Relaxed point defects in Ga2Al7As9 (P63cm)

Each is one defect in a periodic cell, named by the atoms that it adds and removes. Nearby atoms may have rearranged, and its site needn't be the most stable one. Unless it was free, the lattice is the bulk crystal's, which may come from another functional.

One Ga vacancy (Al42As54Ga11, charge -3), relaxed in r2SCAN+rVV10:
107
Lattice="10.3908 5.9991 0 0 11.9982 0 0 0 19.6421" pbc="T T T"
As 10.38 9.962 2.277
As 3.442 2.005 2.428
As 3.446 5.954 2.436
As 10.363 5.991 2.439
As 6.939 7.961 2.436
As 3.459 9.982 2.443
As 6.956 11.975 2.432
As 10.37 13.951 2.43
As 6.919 15.966 2.439
Al 2.19 3.98 3.235
Al 5.757 5.982 3.23
Al 2.294 7.967 3.213
Al 9.277 8.066 3.238
Al 5.789 9.977 3.21
Al 9.295 11.877 3.234
Al 2.292 12 3.211
Al 5.754 13.955 3.218
Al 9.245 15.969 3.226
As 2.317 3.999 5.72
As 5.771 5.989 5.711
As 2.309 7.993 5.701
As 9.229 7.984 5.724
As 5.779 9.996 5.698
As 2.303 12.002 5.701
As 9.232 12.002 5.72
As 5.775 13.995 5.703
As 9.232 15.992 5.707
Al 1.15 2.011 6.527
Al 4.616 3.991 6.532
Al 1.149 5.992 6.528
Al 8.078 5.995 6.534
Al 4.621 8.002 6.517
Al 1.156 9.997 6.517
Al 8.092 9.995 6.528
Al 4.615 11.996 6.516
Al 8.084 13.995 6.531
As 1.157 2.008 8.99
As 4.621 4.008 8.993
As 1.162 6.01 8.99
As 8.083 6.002 8.993
As 4.623 8.006 8.982
As 1.155 10.012 8.982
As 8.082 10.01 8.99
As 4.623 12.007 8.982
As 8.083 14.007 8.993
Al 0.002 0.014 9.833
Ga 3.464 2.009 9.834
Ga 0.005 4.01 9.836
Ga 6.93 4.005 9.837
Al 3.47 6.01 9.831
Ga 0.003 8.01 9.83
Ga 6.932 8.009 9.831
Ga 3.469 10.007 9.825
Al 6.931 12.009 9.834
As 0.007 0.026 12.287
As 3.464 2.02 12.294
As 0.01 4.025 12.297
As 6.932 4.016 12.288
As 3.471 6.019 12.285
As 0.01 8.023 12.289
As 6.938 8.026 12.291
As 3.473 10.021 12.288
As 6.936 12.014 12.289
Al 4.625 4.016 13.124
Al 1.164 6.023 13.141
Al 8.084 6.014 13.115
Al 4.627 8.014 13.12
Al 1.16 10.023 13.122
Al 4.627 12.02 13.128
Al 8.088 14.015 13.12
Al 1.156 2.022 13.151
Al 8.093 10.019 13.15
As 8.083 6.004 15.547
As 1.141 2.032 15.585
As 4.605 3.996 15.557
As 1.148 5.994 15.573
As 4.623 8.003 15.562
As 1.157 10.01 15.566
As 8.112 9.999 15.585
As 4.619 12 15.571
As 8.092 13.989 15.552
Al 5.777 5.982 16.384
Al 2.303 7.992 16.394
Al 5.799 9.997 16.398
Al 2.298 12.028 16.4
Al 5.785 14.009 16.395
Al 9.222 15.996 16.386
Al 2.319 4.015 16.509
Al 9.224 7.976 16.503
Al 9.238 12.012 16.506
As 5.737 5.979 18.823
As 2.307 7.997 18.834
As 5.807 9.984 18.838
As 2.292 12.035 18.839
As 5.78 13.946 18.832
As 9.253 15.991 18.826
As 2.044 4.025 18.9
As 9.317 8.154 18.894
As 9.397 11.777 18.894
Ga 3.418 2.138 19.56
Al 3.399 5.899 19.582
Al 10.317 6.074 19.588
Ga 7.022 7.939 19.573
Ga 3.474 10.019 19.602
Al 7.076 11.981 19.578
Ga 10.322 13.9 19.563
Ga 6.925 15.97 19.59

One Ga vacancy (Al42As54Ga11, charge -1, atomic moments summing to 1 μB), relaxed in r2SCAN+rVV10:
107
Lattice="10.3908 5.9991 0 0 11.9982 0 0 0 19.6421" pbc="T T T"
Al 3.403 5.957 0.009
Ga 6.932 8.006 0.005
Al 0.013 12.002 0.013
As 10.39 9.987 2.257
As 3.455 5.975 2.467
As 6.928 7.981 2.465
As 3.46 9.98 2.46
As 6.937 11.981 2.458
As 3.455 13.991 2.456
As 10.382 13.972 2.464
As 6.924 15.976 2.461
As 10.385 17.984 2.467
Al 2.227 3.983 3.225
Al 9.271 8.05 3.212
Al 9.273 11.914 3.227
Al 5.765 5.984 3.263
Al 2.302 7.979 3.263
Al 5.776 9.989 3.259
Al 2.309 11.991 3.26
Al 5.763 13.971 3.256
Al 9.24 15.979 3.262
As 2.309 3.999 5.702
As 5.773 5.996 5.724
As 2.311 7.997 5.727
As 9.239 8 5.695
As 5.777 10 5.722
As 2.31 12 5.724
As 9.239 11.996 5.705
As 5.776 13.997 5.719
As 9.236 15.997 5.722
Al 1.152 2.012 6.527
Al 4.615 3.996 6.531
Al 1.151 5.992 6.529
Al 8.085 6.006 6.529
Al 4.623 8.003 6.536
Al 1.158 10 6.537
Al 8.094 9.997 6.527
Al 4.619 12 6.537
Al 8.088 13.995 6.53
As 1.156 2.008 8.984
As 4.616 4.01 8.987
As 1.161 6.005 8.986
As 8.088 6.008 8.987
As 4.622 8.006 8.992
As 1.155 10.011 8.992
As 8.085 10.009 8.984
As 4.625 12.006 8.992
As 8.087 14.002 8.987
Al 0.003 0.014 9.826
Ga 3.463 2.01 9.819
Ga 0.005 4.008 9.822
Ga 6.93 4.005 9.815
Al 3.467 6.009 9.827
Ga 0.004 8.006 9.82
Ga 6.933 8.009 9.82
Ga 3.468 10.007 9.821
Al 6.934 12.008 9.825
As 0.005 0.023 12.282
As 3.467 2.021 12.282
As 0.008 4.022 12.285
As 6.93 4.01 12.276
As 3.469 6.017 12.283
As 0.008 8.018 12.283
As 6.936 8.022 12.282
As 3.471 10.02 12.284
As 6.935 12.016 12.281
Al 1.159 2.019 13.11
Al 4.621 4.015 13.108
Al 1.16 6.017 13.114
Al 8.082 6.01 13.09
Al 4.625 8.014 13.099
Al 1.159 10.018 13.101
Al 8.091 10.018 13.112
Al 4.625 12.019 13.102
Al 8.09 14.01 13.107
As 8.075 5.991 15.539
As 1.152 2.01 15.558
As 4.608 3.998 15.56
As 1.151 5.994 15.562
As 4.618 8 15.551
As 1.155 10.001 15.553
As 8.092 10.004 15.562
As 4.62 12.001 15.554
As 8.088 13.991 15.558
Al 2.296 4 16.445
Al 5.769 5.992 16.374
Al 2.304 7.993 16.377
Al 9.23 7.991 16.386
Al 5.779 9.994 16.372
Al 2.306 12.005 16.374
Al 5.778 14.004 16.381
Al 9.231 15.992 16.375
Al 9.245 11.991 16.451
As 5.742 5.987 18.826
As 2.31 7.998 18.824
As 9.229 7.973 18.82
As 5.781 10.005 18.82
As 2.318 12.011 18.821
As 5.784 13.983 18.824
As 9.241 15.983 18.826
As 2.175 3.985 18.882
As 9.303 11.877 18.884
Ga 3.451 2.055 19.624
Ga 3.469 10.005 19.636
Al 6.991 11.994 19.634
Ga 10.375 13.932 19.638
Ga 6.926 15.991 19.635

One Ga vacancy (Al42As54Ga11, charge +1), relaxed in r2SCAN+rVV10:
107
Lattice="10.3908 5.9991 0 0 11.9982 0 0 0 19.6421" pbc="T T T"
Al 0.02 0.018 0.005
Ga 6.875 8.043 0.038
Ga 3.435 10.057 0.016
Al 6.806 11.99 0.049
Ga 10.353 13.99 0.031
Ga 6.949 15.96 -0.001
Al 3.621 6.244 0.093
As 3.381 2.077 2.182
As 10.352 5.997 2.449
As 10.282 10.012 2.446
As 6.902 3.993 2.45
As 3.415 6 2.476
As 6.858 8.002 2.479
As 3.413 10.023 2.464
As 6.832 12.009 2.481
As 10.347 13.994 2.475
Al 2.26 3.963 3.223
Al 2.291 12.085 3.196
Al 5.644 14.034 3.203
Al 5.747 5.978 3.285
Al 2.262 8.027 3.287
Al 9.167 7.966 3.27
Al 5.711 10.005 3.311
Al 9.136 12.036 3.28
Al 9.202 16.003 3.284
As 2.276 4.009 5.682
As 5.753 6.001 5.733
As 2.292 8.007 5.732
As 9.218 8.009 5.721
As 2.295 12.026 5.672
As 9.207 12.002 5.726
As 5.727 14.012 5.676
As 9.22 16.005 5.728
As 5.745 10.005 5.753
Al 1.144 2.01 6.535
Al 4.59 4 6.538
Al 1.131 6.005 6.534
Al 1.146 10.022 6.532
Al 4.588 12.021 6.536
Al 8.044 14.014 6.53
Al 8.067 6.004 6.551
Al 4.603 8.001 6.558
Al 8.061 10.001 6.553
As 1.164 2.003 8.991
As 4.62 4.002 8.994
As 1.17 5.985 8.985
As 8.096 5.999 9.003
As 4.623 7.992 9.008
As 1.158 10 8.992
As 8.091 10.001 9.003
As 4.623 12.002 8.986
As 8.093 14 8.991
Ga 0.016 3.998 9.832
Al 3.469 5.994 9.845
Ga 0.024 7.978 9.827
Ga 6.937 7.998 9.822
Ga 3.474 10.001 9.813
Al 0.018 12.005 9.836
Al 6.934 12.004 9.818
Ga 3.473 14 9.823
Ga 6.938 15.997 9.828
As 0.035 3.991 12.303
As 3.494 5.987 12.309
As 0.067 7.944 12.31
As 6.958 8 12.285
As 3.497 10.002 12.273
As 0.048 12.002 12.3
As 6.958 12.004 12.275
As 3.499 14.001 12.288
As 6.971 15.995 12.303
Al 1.203 2.006 13.127
Al 4.653 3.988 13.113
Al 8.128 6.006 13.093
Al 4.647 7.997 13.081
Al 1.188 9.975 13.073
Al 8.109 10.001 13.083
Al 4.652 11.995 13.088
Al 8.141 13.983 13.083
Al 1.217 5.93 13.207
As 4.648 7.977 15.538
As 1.192 9.918 15.525
As 8.103 9.988 15.545
As 4.646 11.989 15.544
As 8.182 13.941 15.543
As 1.22 1.968 15.603
As 4.7 3.952 15.58
As 8.146 5.995 15.564
As 1.29 5.8 15.735
Al 5.823 5.984 16.324
Al 2.339 7.921 16.349
Al 5.785 9.984 16.34
Al 2.324 11.915 16.345
Al 5.882 13.954 16.35
Al 9.283 15.965 16.348
Al 9.287 8.017 16.354
Al 9.319 11.935 16.382
Al 2.518 3.761 16.707
As 5.82 5.975 18.783
As 2.267 8.004 18.802
As 9.206 8.057 18.849
As 5.722 9.994 18.795
As 2.302 12.056 18.778
As 5.784 14 18.781
As 9.25 16.01 18.802
As 9.127 11.986 18.862
Ga 3.327 2.342 19.174
As 0.133 4.051 19.599

One Ga vacancy (Al42As54Ga11, charge -2, atomic moments summing to 0.5 μB), relaxed in r2SCAN+rVV10:
107
Lattice="10.3908 5.9991 0 0 11.9982 0 0 0 19.6421" pbc="T T T"
Ga 6.94 8.02 0.011
Al 0.019 12.007 0.018
As 10.373 9.951 2.237
As 3.446 2.001 2.441
As 3.437 5.948 2.448
As 6.952 11.977 2.439
As 10.369 13.942 2.445
As 10.374 5.989 2.479
As 6.937 7.974 2.477
As 3.456 9.972 2.455
As 6.921 15.972 2.457
Al 2.175 3.967 3.236
Al 5.749 5.979 3.246
Al 2.291 7.961 3.236
Al 5.78 9.992 3.239
Al 9.29 11.859 3.236
Al 2.308 11.994 3.24
Al 5.757 13.957 3.235
Al 9.244 15.96 3.247
Al 9.287 8.074 3.259
As 2.312 3.995 5.714
As 5.769 5.991 5.717
As 2.307 7.99 5.713
As 9.23 7.984 5.732
As 5.777 9.999 5.714
As 2.308 12 5.716
As 9.233 11.996 5.715
As 5.775 13.996 5.71
As 9.234 15.99 5.716
Al 1.152 2.009 6.533
Al 4.613 3.992 6.531
Al 1.147 5.987 6.53
Al 8.077 5.992 6.535
Al 4.619 8.002 6.525
Al 1.157 9.995 6.526
Al 8.093 9.996 6.533
Al 4.618 12 6.528
Al 8.085 13.991 6.531
As 1.158 2.007 8.992
As 4.62 4.01 8.989
As 1.161 6.007 8.988
As 8.085 6.003 8.992
As 4.622 8.007 8.986
As 1.155 10.01 8.986
As 8.082 10.01 8.991
As 4.625 12.008 8.988
As 8.084 14.006 8.99
Al 0.003 0.013 9.828
Ga 3.466 2.011 9.825
Ga 0.005 4.009 9.828
Ga 6.93 4.006 9.824
Al 3.468 6.01 9.827
Ga 0.003 8.007 9.822
Ga 6.932 8.008 9.823
Ga 3.468 10.009 9.821
Al 6.933 12.01 9.83
As 0.009 0.026 12.284
As 3.472 2.025 12.287
As 0.01 4.026 12.29
As 6.934 4.02 12.279
As 3.47 6.021 12.281
As 0.011 8.022 12.282
As 6.937 8.027 12.286
As 3.474 10.024 12.285
As 6.936 12.022 12.285
Al 1.163 2.023 13.12
Al 4.628 4.022 13.111
Al 1.163 6.023 13.127
Al 8.085 6.017 13.101
Al 4.625 8.017 13.107
Al 1.161 10.02 13.108
Al 8.092 10.024 13.123
Al 4.628 12.023 13.114
Al 8.091 14.022 13.108
As 8.085 6.012 15.546
As 8.093 14.007 15.547
As 1.17 2.029 15.562
As 4.618 4.011 15.552
As 1.147 5.996 15.564
As 4.618 8.007 15.554
As 1.159 10.006 15.557
As 8.097 10.028 15.565
As 4.625 12.011 15.563
Al 5.777 6.001 16.383
Al 2.301 7.99 16.385
Al 9.245 8.016 16.387
Al 5.786 9.999 16.381
Al 2.306 12.014 16.384
Al 5.789 14.021 16.388
Al 9.233 16.004 16.383
Al 2.326 4.019 16.475
Al 9.237 12.03 16.484
As 5.741 5.999 18.834
As 2.302 7.985 18.83
As 9.235 7.975 18.819
As 5.788 10.022 18.828
As 2.328 12.023 18.829
As 5.786 13.981 18.829
As 9.252 15.985 18.832
As 2.063 3.985 18.873
As 9.364 11.776 18.875
Ga 3.438 2.117 19.589
Al 3.377 5.904 19.614
Ga 3.467 9.999 19.626
Al 7.057 12.013 19.596
Ga 10.336 13.883 19.598
Ga 6.929 15.994 19.623

One Ga vacancy (Al42As54Ga11, atomic moments summing to 0.5 μB), loosely relaxed in r2SCAN+rVV10:
107
Lattice="10.3908 5.9991 0 0 11.9982 0 0 0 19.6421" pbc="T T T"
Ga 3.459 2.021 0.014
Ga 6.923 3.999 0.02
Ga 0.02 7.966 0.047
Ga 6.903 8.027 0.038
Ga 3.47 10 0.012
Al 6.964 11.991 0.025
Al 3.409 6.015 0.06
Al 0.046 11.971 0.05
As 10.38 10 2.204
As 3.448 1.996 2.473
As 3.452 5.977 2.496
As 6.926 7.986 2.478
As 3.458 9.977 2.466
As 6.935 11.983 2.476
As 10.38 13.974 2.492
As 6.923 15.977 2.473
As 10.389 17.99 2.486
Al 2.212 3.985 3.228
Al 9.273 8.059 3.213
Al 9.273 11.907 3.242
Al 5.768 5.982 3.279
Al 2.3 7.982 3.286
Al 5.769 9.992 3.274
Al 2.313 11.985 3.276
Al 5.76 13.973 3.273
Al 9.236 15.984 3.281
As 2.304 3.997 5.699
As 5.772 5.997 5.73
As 2.31 7.995 5.739
As 9.239 8.001 5.691
As 5.776 9.997 5.728
As 2.31 11.998 5.732
As 9.237 11.994 5.71
As 5.774 13.997 5.727
As 9.236 15.997 5.731
Al 1.151 2.009 6.529
Al 4.612 3.996 6.534
Al 1.15 5.99 6.533
Al 8.084 6.006 6.533
Al 4.621 8.003 6.544
Al 1.158 9.998 6.544
Al 8.093 9.995 6.531
Al 4.619 11.998 6.542
Al 8.087 13.995 6.537
As 1.155 2.007 8.984
As 4.615 4.011 8.989
As 1.159 6.004 8.987
As 8.085 6.006 8.99
As 4.622 8.005 8.996
As 1.155 10.01 8.996
As 8.085 10.006 8.986
As 4.625 12.006 8.994
As 8.087 14.002 8.992
Al 0.002 0.014 9.821
Ga 3.464 2.01 9.813
Ga 0.004 4.007 9.817
Ga 6.929 4.003 9.816
Al 3.465 6.01 9.825
Ga 0.004 8.005 9.818
Ga 6.932 8.007 9.817
Ga 3.468 10.007 9.819
Al 6.935 12.007 9.822
As 0.003 0.023 12.278
As 3.467 2.023 12.276
As 0.008 4.024 12.281
As 6.93 4.009 12.284
As 3.468 6.021 12.282
As 0.008 8.022 12.282
As 6.933 8.024 12.28
As 3.471 10.024 12.282
As 6.933 12.017 12.28
Al 1.158 2.02 13.087
Al 4.616 4.018 13.096
Al 1.159 6.02 13.098
Al 8.081 6.015 13.078
Al 4.623 8.019 13.089
Al 1.159 10.021 13.09
Al 8.09 10.02 13.094
Al 4.624 12.023 13.092
Al 8.092 14.006 13.102
As 1.154 1.998 15.54
As 8.067 5.979 15.535
As 4.615 8.007 15.545
As 1.155 10.004 15.547
As 8.082 10.002 15.549
As 4.623 12.009 15.55
As 4.612 4.001 15.558
As 1.158 6.004 15.55
As 8.091 13.988 15.566
Al 9.229 7.99 16.335
Al 2.286 3.998 16.387
Al 5.762 6.004 16.364
Al 2.305 8.002 16.367
Al 5.772 10 16.364
Al 2.312 12 16.364
Al 9.257 11.975 16.409
Al 5.778 14.007 16.376
Al 9.238 15.991 16.369
As 2.28 4.005 18.839
As 5.738 5.976 18.82
As 9.171 7.86 18.775
As 2.308 8.008 18.816
As 5.771 10.008 18.814
As 2.326 11.996 18.814
As 5.783 13.992 18.824
As 9.226 15.973 18.824
As 9.283 11.955 18.865
